Relaxed crystal structures

NiScO3 (Cmcm), relaxed in r2SCAN+U:
{"group": "Cmcm", "cell": {"a": 3.43, "b": 5.609, "c": 11.114}, "sites": [["Ni", "4c", 0, 0.3305, 0.25], ["Sc", "4a", 0, 0, 0], ["O", "4c", 0, 0.9805, 0.25], ["O", "8f", 0, 0.3373, 0.0834]]}

NiScO3 (C2/m), relaxed in r2SCAN+U:
{"group": "C2/m", "cell": {"a": 12.754, "b": 3.172, "c": 5.938, "beta": 102.57}, "sites": [["Ni", "4i", 0.0919, 0, 0.7915], ["Sc", "4i", 0.1538, 0.5, 0.3121], ["O", "4i", 0.158, 0, 0.0956], ["O", "4i", 0.1726, 0, 0.5648], ["O", "4i", 0.9863, 0.5, 0.2536]]}

Ni2MnO4 (Imma), relaxed in r2SCAN+U:
{"group": "Imma", "cell": {"a": 5.789, "b": 6.033, "c": 8.126}, "sites": [["Ni", "4e", 0, 0.25, 0.1234], ["Ni", "4b", 0, 0, 0.5], ["Mn", "4d", 0.25, 0.25, 0.75], ["O", "8h", 0, 0.9616, 0.2456], ["O", "8i", 0.2667, 0.25, 0.9817]]}

Ni9O10 (C2/m), relaxed in r2SCAN+U:
{"group": "C2/m", "cell": {"a": 9.799, "b": 2.897, "c": 12.889, "beta": 101.96}, "sites": [["Ni", "4i", 0.3119, 0, 0.0961], ["Ni", "4i", 0.6026, 0, 0.1924], ["Ni", "4i", 0.8979, 0, 0.2994], ["Ni", "4i", 0.198, 0, 0.3991], ["Ni", "2d", 0, 0.5, 0.5], ["O", "4i", 0.183, 0.5, 0.0612], ["O", "4i", 0.4428, 0.5, 0.1514], ["O", "4i", 0.7455, 0.5, 0.25], ["O", "4i", 0.0482, 0.5, 0.3465], ["O", "4i", 0.3501, 0.5, 0.4504]]}

Ni9O10 (C2/m), relaxed in r2SCAN+U:
{"group": "C2/m", "cell": {"a": 15.344, "b": 2.926, "c": 8.293, "beta": 105.7}, "sites": [["Ni", "4i", 0.2019, 0, 0.1016], ["Ni", "4i", 0.4047, 0, 0.1901], ["Ni", "4i", 0.5978, 0, 0.288], ["Ni", "4i", 0.8007, 0, 0.4006], ["Ni", "2c", 0, 0, 0.5], ["O", "4i", 0.1157, 0.5, 0.0577], ["O", "4i", 0.3001, 0.5, 0.1531], ["O", "4i", 0.5005, 0.5, 0.2729], ["O", "4i", 0.7002, 0.5, 0.353], ["O", "4i", 0.9041, 0.5, 0.4519]]}

Ni8O9 (C2/m), relaxed in r2SCAN+U:
{"group": "C2/m", "cell": {"a": 15.379, "b": 2.9, "c": 8.867, "beta": 125.39}, "sites": [["Ni", "4i", 0.2275, 0, 0.1182], ["Ni", "4i", 0.4482, 0, 0.2121], ["Ni", "4i", 0.6615, 0, 0.3208], ["Ni", "4i", 0.8903, 0, 0.4494], ["O", "4i", 0.1331, 0.5, 0.065], ["O", "4i", 0.3293, 0.5, 0.1671], ["O", "4i", 0.5552, 0.5, 0.2838], ["O", "4i", 0.7778, 0.5, 0.3916], ["O", "2d", 0, 0.5, 0.5]]}

Ni9O10 (P-3m1), relaxed in r2SCAN+U:
{"group": "P-3m1", "cell": {"a": 2.982, "c": 22.667}, "sites": [["Ni", "1a", 0, 0, 0], ["Ni", "2c", 0, 0, 0.3169], ["Ni", "2d", "1/3", "2/3", 0.1056], ["Ni", "2d", "1/3", "2/3", 0.4235], ["Ni", "2d", "1/3", "2/3", 0.7887], ["O", "2c", 0, 0, 0.1585], ["O", "2c", 0, 0, 0.4679], ["O", "2d", "1/3", "2/3", 0.2641], ["O", "2d", "1/3", "2/3", 0.6302], ["O", "2d", "1/3", "2/3", 0.9472]]}

Ni9O10 (C2/m), relaxed in r2SCAN+U:
{"group": "C2/m", "cell": {"a": 24.154, "b": 2.95, "c": 5.071, "beta": 95.59}, "sites": [["Ni", "4i", 0.1004, 0, 0.6891], ["Ni", "4i", 0.1994, 0, 0.3916], ["Ni", "4i", 0.3006, 0, 0.1055], ["Ni", "4i", 0.4064, 0, 0.8181], ["Ni", "2d", 0, 0.5, 0.5], ["O", "4i", 0.058, 0.5, 0.8124], ["O", "4i", 0.15, 0.5, 0.5359], ["O", "4i", 0.2498, 0.5, 0.2499], ["O", "4i", 0.3518, 0.5, 0.9707], ["O", "4i", 0.447, 0.5, 0.6332]]}

NiO2 (R-3m), relaxed in r2SCAN+U:
{"group": "R-3m", "cell": {"a": 2.774, "c": 13.869}, "sites": [["Ni", "3a", 0, 0, 0], ["O", "6c", 0, 0, 0.2653]]}
